Relaxed surfaces of Co3Zn3C (Fd-3m)

Miller indices refer to the conventional cell with roughly a = 10.7 Å. A slab's termination, or an adsorbate's site, needn't be the most stable one. Unless it was free, the lattice is the bulk crystal's, which may come from another functional.

A (111) slab (8 C, 24 Co and 24 Zn atoms), relaxed in PBEsol with the first 21 atoms held:
56
Lattice="7.4465 0 0 -3.7232 6.4488 0 0 0 24.8524" pbc="T T F"
Co 4.177 0.262 10.983
Co 6.993 0.262 10.983
Co 5.585 2.701 10.983
C 0 2.15 11.373
C 3.723 2.15 11.373
Zn -1.862 5.374 11.373
C 1.862 5.374 11.373
Co 1.862 1.598 11.762
Co 0.453 4.037 11.762
Co 3.27 4.037 11.762
Zn -1.862 3.783 13.09
Zn -3.24 6.17 13.09
Zn -0.484 6.17 13.09
Co -0.453 1.888 13.282
Co 4.177 1.888 13.282
Co 1.862 5.898 13.282
Zn 1.862 3.224 13.485
Zn 1.862 1.075 14.413
C 5.585 1.075 14.413
Zn 0 4.299 14.413
Zn 3.723 4.299 14.413
Zn -1.862 3.976 6.317
Zn -0.492 1.792 6.842
Zn 4.215 1.792 6.842
Zn 1.862 5.802 6.9
Zn -3.108 6.067 7.117
Zn -0.615 6.067 7.117
Co 1.862 1.758 7.454
Co 0.497 3.891 7.501
Co 3.226 3.891 7.501
Zn 5.585 3.119 8.585
C 1.862 3.196 8.6
Zn 5.585 0.761 9.079
Zn 1.862 0.521 9.477
Zn -0.448 4.884 9.481
Zn 4.172 4.884 9.481
Co 0.376 2.439 9.586
Co 3.347 2.439 9.586
Co 1.862 4.813 9.605
Zn -1.862 5.374 15.437
Co 4.173 0.259 15.474
Co 6.996 0.259 15.474
Co 5.585 2.706 15.474
Zn 0.585 2.487 15.842
Zn 3.139 2.487 15.842
Zn 1.862 4.698 15.842
Co 1.862 0.602 17.111
Co -0.409 4.535 17.11
Co 4.132 4.535 17.11
C -1.862 3.28 17.367
C -3.675 6.42 17.368
C -0.049 6.42 17.368
Co -0.672 1.761 17.587
Co 4.395 1.761 17.587
Co 1.862 6.149 17.587
Zn 1.862 3.224 17.945

A (311) slab (16 C, 48 Co and 48 Zn atoms), relaxed in PBEsol with the first 42 atoms held:
112
Lattice="7.4465 0 0 -3.7232 12.3486 0 0 0 26.7208" pbc="T T F"
Zn 1.862 1.101 11.286
Co 5.585 3.656 11.366
Co 0.453 5.203 11.386
Co 3.27 5.203 11.386
Zn -0.484 7.712 11.492
Zn 4.207 7.712 11.492
Co 1.862 7.57 11.793
C 0 3.368 11.976
C 3.723 3.368 11.976
Zn -1.862 9.542 11.976
C 1.862 9.542 11.976
Co 1.862 11.514 12.159
Zn -3.24 11.372 12.461
Zn -0.484 11.372 12.461
Co -0.453 1.533 12.567
Co 4.177 1.533 12.567
Co 1.862 3.08 12.587
Zn 5.585 5.635 12.667
Zn 1.862 5.343 13.286
Co 0.453 9.391 13.36
Co 3.27 9.391 13.36
Zn 1.862 0.561 13.564
C 5.585 0.561 13.564
Zn 0 6.736 13.564
Zn 3.723 6.736 13.564
Co -0.453 4.08 13.767
Co 4.177 4.08 13.767
Zn -1.862 8.128 13.842
Zn 1.862 7.836 14.461
Co -1.862 10.391 14.541
Co 0.453 11.938 14.561
Co 3.27 11.938 14.561
Zn 0.484 2.099 14.667
Zn 3.24 2.099 14.667
Co 5.585 1.957 14.968
Zn 1.862 3.929 15.152
C 5.585 3.929 15.152
C 0 10.103 15.152
C 3.723 10.103 15.152
Co 5.585 5.901 15.335
Zn 0.484 5.759 15.636
Zn 3.24 5.759 15.636
Zn 1.541 4.277 6.658
Zn 1.946 10.672 6.937
Zn 5.641 2.95 7.012
Zn 3.849 5.469 7.035
Zn 1.735 6.774 7.415
Co 3.882 7.999 7.449
Zn -0.049 0.358 7.485
Zn 4.198 0.643 7.529
Zn -1.462 6.898 7.743
Co 3.236 2.913 7.761
Co 0.512 2.601 7.92
C -1.966 11.488 8.085
Co 4.06 10.39 8.231
Co -0.328 10.664 8.397
Co 1.801 8.944 8.589
Co 2.11 0.798 8.776
Zn -0.462 4.629 8.783
C -0.009 8.901 9.05
C 1.939 2.773 9.077
C 3.672 8.749 9.09
Zn 4.359 4.46 9.195
Co 1.893 4.709 9.169
Zn 1.929 11.231 9.296
Zn 5.676 2.195 9.384
Co 0.433 7.034 9.41
Co 3.185 6.953 9.506
Co -1.834 8.632 9.514
Zn -1.804 6.121 10.226
Zn -1.96 11.097 10.163
Co 0.469 2.747 10.34
Co 3.352 2.652 10.325
Zn 4.073 0.289 10.37
Zn 7.107 0.383 10.394
C 1.822 6.1 10.468
Co 3.256 9.732 10.702
Co 0.451 9.753 10.715
Co -0.368 8.286 15.727
Co 1.867 9.822 15.66
Co 4.117 8.3 15.771
Zn 1.781 0.069 15.88
Co 4.201 3.742 16.419
Co -0.482 3.755 16.418
Zn 1.876 11.967 16.524
C -1.824 7.342 16.592
Co -0.351 10.813 16.816
Zn -0.326 1.359 16.94
Zn 1.782 7.589 16.873
Zn 4.015 1.285 16.971
Zn 1.867 2.39 16.995
Co 4.001 10.7 16.957
Co 1.866 4.808 17.579
Co -0.451 6.418 17.689
Co 4.23 6.429 17.67
Co -1.771 8.796 17.792
C -1.858 10.719 17.964
C 0.003 4.613 18.096
C 3.735 4.621 18.084
Co 1.848 0.203 18.222
Co 5.588 4.508 18.426
Zn 3.409 8.743 18.42
Zn 1.659 10.538 18.479
Co 0.356 2.965 18.675
Co 3.385 2.956 18.682
Zn 0.371 8.404 18.927
Zn 7.072 0.141 19.099
Zn 2.155 6.575 19.095
Co -0.631 10.559 19.222
Zn 5.614 2.269 19.263
Zn 3.907 0.472 19.439
Zn -1.882 7.054 19.496

A (211) slab (20 C, 60 Co and 60 Zn atoms), relaxed in PBEsol with the first 52 atoms held:
140
Lattice="7.4465 0 0 0 18.2401 0 0 0 24.7681" pbc="T T F"
Co 4.177 1.13 10.496
Co 6.993 1.13 10.496
Zn 4.207 7.403 10.514
Zn 6.963 7.403 10.514
Co 4.177 14.81 10.496
Co 6.993 14.81 10.496
Co 1.862 2.65 10.786
Co 1.862 7.21 10.786
Zn 1.862 13.483 10.751
Zn 1.862 0 11.309
C 5.585 0 11.309
Zn 5.585 5.152 11.309
C 1.862 9.12 11.309
Zn 5.585 9.12 11.309
Zn 5.585 13.088 11.309
Co 1.862 11.03 11.833
Co 1.862 15.59 11.833
Zn 1.862 4.757 11.868
Co 4.177 3.43 12.122
Co 6.993 3.43 12.122
Zn 4.207 10.837 12.105
Zn 6.963 10.837 12.105
Co 4.177 17.11 12.122
Co 6.993 17.11 12.122
Zn 0 6.08 12.384
Zn 3.723 6.08 12.384
C 0 15.2 12.384
C 3.723 15.2 12.384
Co 0.453 8.73 12.646
Co 3.27 8.73 12.646
Co 0.453 13.29 12.646
Co 3.27 13.29 12.646
Zn 0.484 1.323 12.663
Zn 3.24 1.323 12.663
Co 5.585 1.13 12.935
Zn 5.585 7.403 12.9
Co 5.585 14.81 12.935
Zn 1.862 3.04 13.459
C 5.585 3.04 13.459
Zn 1.862 7.008 13.459
C 1.862 12.16 13.459
Zn 5.585 12.16 13.459
Zn 1.862 17.312 13.459
Co 5.585 4.95 13.982
Co 5.585 9.51 13.982
Zn 5.585 16.917 14.017
Zn 0.484 4.757 14.254
Zn 3.24 4.757 14.254
Co 0.453 11.03 14.272
Co 3.27 11.03 14.272
Co 0.453 15.59 14.272
Co 3.27 15.59 14.272
Zn 5.585 16.721 6.589
Zn 1.862 11.267 6.715
Zn 0.045 13.147 7.365
Zn 3.678 13.147 7.365
Zn 5.585 2.194 7.55
Zn 1.862 16.811 7.465
Zn 4.226 4.641 7.602
Zn 6.944 4.641 7.602
Co 3.908 10.636 7.945
Co 7.262 10.636 7.945
C 1.862 2.944 8.039
Co 1.862 4.716 7.951
Co 1.862 9.075 7.974
Zn 4.215 0.117 8.077
Zn 6.955 0.117 8.077
Co 4.189 15.541 8.08
Co 6.981 15.541 8.08
C 0.014 8.857 8.317
C 3.709 8.857 8.317
Co 0.555 7.027 8.419
Co 3.168 7.027 8.419
Co 0.262 2.593 8.587
Co 3.461 2.593 8.587
Co 5.585 8.615 8.739
Zn 1.862 14.717 8.653
Zn 5.585 6.178 8.827
Co 5.585 13.422 8.802
Zn 1.862 0.813 8.912
Zn 1.862 11.209 9.155
C 1.862 5.961 9.324
C 5.585 15.23 9.268
Zn 5.585 10.877 9.592
Co 5.585 3.409 9.736
Zn 0.566 16.869 9.825
Zn 3.158 16.869 9.825
Co 5.585 17.091 9.836
Zn 3.739 12.341 9.944
Zn 7.431 12.341 9.944
Co 0.35 4.913 10.022
Co 3.373 4.913 10.022
Co 0.436 9.51 10.119
Co 3.287 9.51 10.119
C 3.807 3.003 10.353
C 7.363 3.003 10.353
C 0.008 9.144 14.44
C 3.715 9.144 14.44
Co 4.196 2.614 14.671
Co 6.974 2.614 14.671
Co 4.026 7.209 14.742
Co 7.144 7.209 14.742
Zn 4.019 0.113 14.882
Zn 7.151 0.113 14.882
Co 1.862 8.87 14.865
Zn 4.304 13.531 14.928
Zn 6.865 13.531 14.928
Zn 1.862 1.251 14.964
Co 1.862 13.212 15.046
C 5.585 6.171 15.41
C 1.862 15.108 15.43
Co 1.862 3.566 16.018
Zn 1.862 6.156 15.961
Zn 5.585 11.229 15.958
Co 1.862 17.119 15.962
Zn 5.585 15.726 16.09
Co 4.056 9.325 16.205
Co 7.114 9.325 16.205
Co 4.311 5.033 16.332
Co 6.859 5.033 16.332
Zn 1.862 10.828 16.268
C 0.018 3.238 16.451
C 3.706 3.238 16.451
Co 5.585 7.568 16.544
Co 5.585 2.979 16.646
Co 0.483 14.902 16.667
Co 3.24 14.902 16.667
Co 0.369 1.435 16.837
Co 3.354 1.435 16.837
C 1.862 0.427 17.012
Zn 0.328 12.509 17.039
Zn 3.395 12.509 17.039
Zn 5.585 0.687 17.333
Zn 1.862 8.701 17.346
Zn 5.585 13.712 17.393
Zn 3.832 17.165 17.389
Zn 7.338 17.165 17.389
Zn 0.135 7.05 17.584
Zn 3.589 7.05 17.584
Zn 1.862 15.551 18.417

A (331) slab (20 C, 60 Co and 60 Zn atoms), relaxed in PBEsol with the first 50 atoms held:
140
Lattice="7.4465 0 0 3.7232 16.2292 0 0 0 26.2547" pbc="T T F"
Co 4.177 5.875 11.099
Co 6.993 5.875 11.099
Co 5.585 16.032 11.083
Zn 7.93 15.708 11.159
Zn 10.686 15.708 11.159
Zn 5.585 7.704 11.63
Co 9.308 13.47 11.687
Zn 1.862 4.698 11.842
C 5.585 4.698 11.842
Zn 1.862 7.039 11.787
C 3.723 12.813 11.842
C 7.446 12.813 11.842
Zn 1.862 2.357 11.897
Co 5.585 12.155 11.997
Zn 5.585 1.692 12.054
Zn 4.207 9.917 12.524
Zn 6.963 9.917 12.524
Co 4.177 3.521 12.585
Co 6.993 3.521 12.585
Co 9.308 9.593 12.601
Co 4.177 14.417 12.911
Co 6.993 14.417 12.911
Zn 3.723 7.688 13.05
Zn 7.446 7.688 13.05
C 5.585 15.802 13.05
Zn 9.308 15.802 13.05
Co 0.453 0.958 13.189
Co 3.27 0.958 13.189
Co 5.585 5.782 13.499
Co 3.27 11.854 13.515
Co 7.9 11.854 13.515
Zn 3.24 5.458 13.575
Zn 7.93 5.458 13.575
Zn 9.308 13.683 14.046
Co 1.862 3.22 14.103
Zn 5.585 13.018 14.203
C 3.723 2.563 14.258
C 7.446 2.563 14.258
Zn 5.585 8.336 14.313
Zn 5.585 10.677 14.258
C 9.308 10.677 14.258
Co 5.585 1.905 14.413
Zn 1.862 7.671 14.47
Zn 7.93 15.896 14.94
Zn 10.686 15.896 14.94
Co 3.27 9.5 15.001
Co 7.9 9.5 15.001
Co 5.585 15.572 15.017
Co 4.177 4.167 15.327
Co 6.993 4.167 15.327
Zn 4.287 15.747 6.698
Zn 6.882 15.747 6.698
Zn 5.585 6.833 6.953
Zn 1.862 6.38 7.113
Zn 5.585 9.193 7.625
C 9.308 8.378 7.747
Zn 3.325 13.554 7.704
Zn 7.845 13.554 7.704
Zn 1.862 4.061 7.764
Co 5.585 14.109 7.961
Co 3.519 7.993 8.085
Co 7.65 7.993 8.085
Co 4.269 2.86 8.234
Co 6.9 2.86 8.234
Zn 5.585 0.794 8.296
Zn 3.839 10.726 8.3
Zn 7.331 10.726 8.3
Zn 1.862 1.677 8.359
C 5.585 4.115 8.384
Co 4.212 5.463 8.38
Co 6.957 5.463 8.38
Co 9.308 9.752 8.949
Co 4.161 15.985 8.965
Co 7.009 15.985 8.965
Zn 9.308 12.268 9.156
Zn 5.585 12.067 9.305
Zn 9.308 14.765 9.344
Co 5.585 7.353 9.37
Co 1.862 6.268 9.551
C 3.73 6.884 9.568
C 7.44 6.884 9.568
C 5.585 14.886 9.62
Zn 3.136 4 9.98
Zn 8.034 4 9.98
Co 4.162 13.713 10.245
Co 7.008 13.713 10.245
Zn 3.783 1.704 10.319
Zn 7.387 1.704 10.319
Co 5.585 3.683 10.278
Zn 5.585 9.826 10.297
Co 3.348 8.503 10.586
Co 7.822 8.503 10.586
C 9.308 9.849 10.781
Co 3.271 11.232 10.788
Co 7.899 11.232 10.788
C 5.585 5.508 15.351
Zn 3.692 13.56 15.448
Zn 7.477 13.56 15.448
Co 4.088 6.88 15.537
Co 7.082 6.88 15.537
Zn 1.862 5.408 15.652
Co 0.47 1.653 15.872
Co 3.253 1.653 15.872
Co 9.308 11.74 15.866
Zn 4.303 11.343 16.22
Zn 6.866 11.343 16.22
C 1.862 0.433 16.481
Co 5.585 9.214 16.507
C 3.698 8.541 16.558
C 7.472 8.541 16.558
Zn 9.308 14.415 16.652
Zn 5.585 0.702 16.828
Co 1.862 7.936 16.78
Zn 5.585 13.525 16.804
Zn 5.585 3.253 17.06
Zn 1.862 3.357 17.068
Co 5.585 5.694 17.139
Co 4.113 15.467 17.246
Co 7.056 15.467 17.246
Zn 3.249 5.461 17.711
Zn 7.921 5.461 17.711
Co 3.11 9.993 17.736
Co 8.06 9.993 17.736
C 9.308 11.457 17.758
Co 4.318 7.589 17.94
Co 6.852 7.589 17.94
Co 3.268 12.814 17.931
Co 7.902 12.814 17.931
Co 1.862 1.179 18.099
Zn 4.072 1.923 18.434
Zn 7.098 1.923 18.434
Zn 5.585 11.696 18.544
C 3.631 14.424 18.806
C 7.539 14.424 18.806
Co 9.308 15.107 18.816
Zn 5.585 9.305 18.987
Co 5.585 14.129 18.971
Zn 9.308 8.203 19.062
Zn 4.26 16.177 19.662
Zn 6.91 16.177 19.662

A (111) slab (16 C, 48 Co and 48 Zn atoms), relaxed in PBEsol with the first 36 atoms held:
112
Lattice="7.4465 0 0 0 12.8977 0 0 0 26.1801" pbc="T T F"
Zn 1.862 3.783 11.767
Zn 0.484 6.17 11.767
Zn 3.24 6.17 11.767
Zn 5.585 10.232 11.767
Zn 4.207 12.618 11.767
Zn 6.963 12.618 11.767
Co 0.453 1.888 11.96
Co 3.27 1.888 11.96
Co 5.585 5.898 11.96
Co 4.177 8.337 11.96
Co 6.993 8.337 11.96
Co 1.862 12.346 11.96
Zn 5.585 3.224 12.162
Zn 1.862 9.673 12.162
C 1.862 1.075 13.09
Zn 5.585 1.075 13.09
Zn 0 4.299 13.09
Zn 3.723 4.299 13.09
Zn 1.862 7.524 13.09
C 5.585 7.524 13.09
Zn 0 10.748 13.09
Zn 3.723 10.748 13.09
Zn 1.862 5.374 14.018
Zn 5.585 11.823 14.018
Co 0.453 0.262 14.22
Co 3.27 0.262 14.22
Co 1.862 2.701 14.22
Co 4.177 6.711 14.22
Co 6.993 6.711 14.22
Co 5.585 9.15 14.22
Zn 4.207 2.429 14.413
Zn 6.963 2.429 14.413
Zn 5.585 4.816 14.413
Zn 0.484 8.878 14.413
Zn 3.24 8.878 14.413
Zn 1.862 11.264 14.413
Zn 0.619 0.596 7.3
Zn 3.105 0.596 7.3
Zn 5.585 9.23 7.318
Zn 1.862 2.864 7.369
Zn 5.585 6.766 7.638
Zn 0.361 4.851 7.816
Zn 3.363 4.851 7.816
Zn 4.187 11.2 7.876
Zn 6.983 11.2 7.876
Zn 5.585 0.631 7.978
Zn 1.862 6.987 7.966
Co 4.177 2.553 8.417
Co 6.992 2.553 8.417
Co 1.862 11.465 8.413
Co 5.585 4.524 8.549
Co 0.386 8.882 8.465
Co 3.338 8.882 8.465
C 1.862 9.745 9.087
Co 4.186 6.602 9.627
Co 6.984 6.602 9.627
Co 0.418 0.327 9.683
Co 3.306 0.327 9.683
Co 5.585 9.01 9.725
Co 1.862 2.557 9.766
Zn 1.862 5.277 9.802
Zn 5.585 11.809 9.842
C 0.012 2.155 10.126
C 3.711 2.155 10.126
C 3.872 8.391 10.131
C 7.298 8.391 10.131
C 1.862 12.092 10.135
C 5.585 5.344 10.154
Co 0.506 10.554 10.348
Co 3.217 10.554 10.348
Co 5.585 1.579 10.416
Co 1.862 8.072 10.358
Co 4.082 4.058 10.471
Co 7.087 4.058 10.471
Co 0.391 4.53 15.742
Co 3.333 4.53 15.742
Co 1.862 7.149 15.673
Co 4.089 10.985 15.709
Co 7.08 10.985 15.709
Co 5.585 0.571 15.839
C 0.032 0.008 16.023
C 3.691 0.008 16.023
C 3.758 6.517 16.023
C 7.412 6.517 16.023
C 5.585 9.699 16.006
C 1.862 3.223 16.066
Zn 5.585 3.165 16.408
Zn 1.862 9.669 16.439
Co 1.862 12.437 16.357
Co 0.549 1.826 16.51
Co 3.174 1.826 16.51
Co 5.585 5.94 16.528
Co 4.258 8.349 16.483
Co 6.912 8.349 16.483
Co 0.667 6.25 17.631
Co 3.056 6.25 17.631
Co 1.862 3.976 17.742
Co 5.585 10.462 17.687
Co 3.915 12.499 17.809
Co 7.254 12.499 17.809
Zn 4.346 4.472 18.232
Zn 6.824 4.472 18.232
C 5.585 12.19 18.151
Zn 5.585 1.441 18.28
Zn 5.585 7.501 18.354
Zn 1.862 0.701 18.473
Zn 0.053 9.58 18.544
Zn 3.67 9.58 18.544
Zn 1.862 11.201 18.533
Zn 1.862 8.004 18.58
Zn 0.343 2.436 18.939
Zn 3.38 2.436 18.939
